Relaxed surfaces of Th2COTe (I-4m2)

Miller indices refer to the conventional cell with roughly a = 4.1 Å, c = 13.1 Å. A slab's termination, or an adsorbate's site, needn't be the most stable one. Unless it was free, the lattice is the bulk crystal's, which may come from another functional.

A (001) slab (4 C, 4 O, 4 Te and 8 Th atoms), relaxed in r2SCAN+rVV10:
20
Lattice="5.8187 0 0 0 5.8187 0 0 0 28.6863" pbc="T T F"
Te 0 0 8.064
Th 2.909 0 9.897
Th 0 2.909 9.897
O 4.373 1.446 11.086
C 1.488 1.488 11.059
C 4.33 4.33 11.059
O 1.446 4.373 11.086
Th 0 0 12.197
Th 2.909 2.909 12.276
Te 2.909 0 14.343
Te 0 2.909 14.343
Th 0 0 16.41
Th 2.909 2.909 16.49
C 4.398 1.421 17.627
O 1.464 1.464 17.601
C 1.421 4.398 17.627
O 4.355 4.355 17.601
Th 2.909 0 18.789
Th 0 2.909 18.789
Te 2.909 2.909 20.622

A (001) slab (2 C, 2 O, 2 Te and 4 Th atoms), relaxed in r2SCAN+rVV10 with the first 4 atoms held:
10
Lattice="4.1144 0 0 0 4.1144 0 0 0 26.5896" pbc="T T F"
Te 0 0 12.246
Th 2.057 2.057 14.343
O 2.057 0 15.513
C 0 2.057 15.513
Th 0 0 7.937
C 2.057 0 9.014
O 0 2.057 9.036
Th 2.057 2.057 10.273
Th 0 0 16.785
Te 2.057 2.057 18.603

A (001) slab (2 C, 2 O, 2 Te and 4 Th atoms), relaxed in r2SCAN+rVV10 with the first 4 atoms held:
10
Lattice="4.1144 0 0 0 4.1144 0 0 0 26.5896" pbc="T T F"
Te 0 0 12.246
Th 2.057 2.057 14.343
O 2.057 0 15.513
C 0 2.057 15.513
Th 0 0 7.923
C 2.057 0 9.005
O 0 2.057 9.025
Th 2.057 2.057 10.259
Th 0 0 16.809
Te 2.057 2.057 18.487
